Relaxed structures: Cmcm YSi(001) on Fm-3m HoS(100)

2 cells of YSi(001) on 3 of HoS(100), with [1-10] along [001]; the film is strained by +4.0% and −4.6% in the plane and +0.2% along its normal. The learned potential PET-MAD placed the film on the substrate, for up to three pairs of terminations. DFT then relaxed up to 6 Å on each side of the interface, with the rest of the substrate held and the rest of the film rigid, and the same atoms of each slab alone.

The interface (15 Ho, 15 S, 12 Si and 12 Y atoms), relaxed in r2SCAN+rVV10:
54
Lattice="3.8588 3.8588 0 -7.7177 3.8588 0 0 0 38.4" pbc="T T F"
S -1.93 1.932 7.43
S 1.929 1.932 7.43
S -1.93 5.791 7.43
Ho 0 0.002 7.744
Ho -3.859 3.86 7.744
Ho 0 3.86 7.744
Ho -1.929 1.929 10.307
Ho 1.929 1.929 10.307
Ho -1.929 5.788 10.307
S -0.001 0.001 10.379
S -3.86 3.86 10.379
S -0.001 3.86 10.379
Ho 0 0 13.096
S -1.929 1.929 13.096
S 1.929 1.929 13.096
Ho -3.859 3.859 13.096
Ho 0 3.859 13.096
S -1.929 5.788 13.096
S -3.892 3.841 15.805
S 3.836 3.859 15.845
Ho -1.964 5.761 15.808
Ho -1.932 1.969 15.878
S 0.014 3.87 15.877
Ho -5.794 5.767 15.882
Ho -3.978 3.732 18.509
S -2.063 5.703 18.453
S -1.822 2.083 18.583
S -5.836 5.737 18.624
Ho 3.783 3.834 18.653
Ho 0.113 4.037 18.681
Y -1.84 2.856 21.305
Si -0.782 5.984 21.253
Si 3.133 3.899 21.439
Y -5.731 5.031 21.352
Y 0.845 4.207 23.249
Si -0.17 1.434 23.294
Si -4.013 3.36 23.256
Y -2.95 6.114 23.262
Y -1.832 3.031 25.206
Si 3.074 3.846 25.225
Y -5.68 4.952 25.216
Si -0.78 5.782 25.207
Si -0.159 1.446 27.129
Si -4.018 3.376 27.129
Y 0.897 4.222 27.148
Y -2.962 6.151 27.148
Y -1.808 3.054 29.068
Si 3.096 3.886 29.077
Y -5.667 4.983 29.068
Si -0.763 5.816 29.077
Si -0.182 1.321 31.007
Si -4.04 3.251 31.007
Y 0.915 4.302 30.986
Y -2.944 6.231 30.986

The strained slab of Cmcm YSi(001) alone (12 Si and 12 Y atoms), relaxed in r2SCAN+rVV10:
24
Lattice="3.8588 3.8588 0 -7.7177 3.8588 0 0 0 23.04" pbc="T T F"
Si 3.04 3.956 6.641
Si -0.819 5.886 6.641
Y -1.906 2.911 6.667
Y -5.765 4.84 6.667
Si -0.236 1.369 8.587
Si -4.095 3.299 8.587
Y 0.813 4.154 8.597
Y -3.046 6.083 8.597
Y -1.889 2.99 10.53
Y -5.748 4.92 10.53
Si 3.013 3.81 10.558
Si -0.845 5.74 10.558
Si -0.216 1.422 12.463
Si -4.075 3.351 12.463
Y 0.84 4.197 12.483
Y -3.019 6.127 12.483
Y -1.865 3.029 14.402
Si 3.039 3.862 14.411
Y -5.724 4.958 14.402
Si -0.82 5.791 14.411
Si -0.239 1.297 16.341
Si -4.097 3.226 16.341
Y 0.858 4.278 16.32
Y -3.001 6.207 16.32
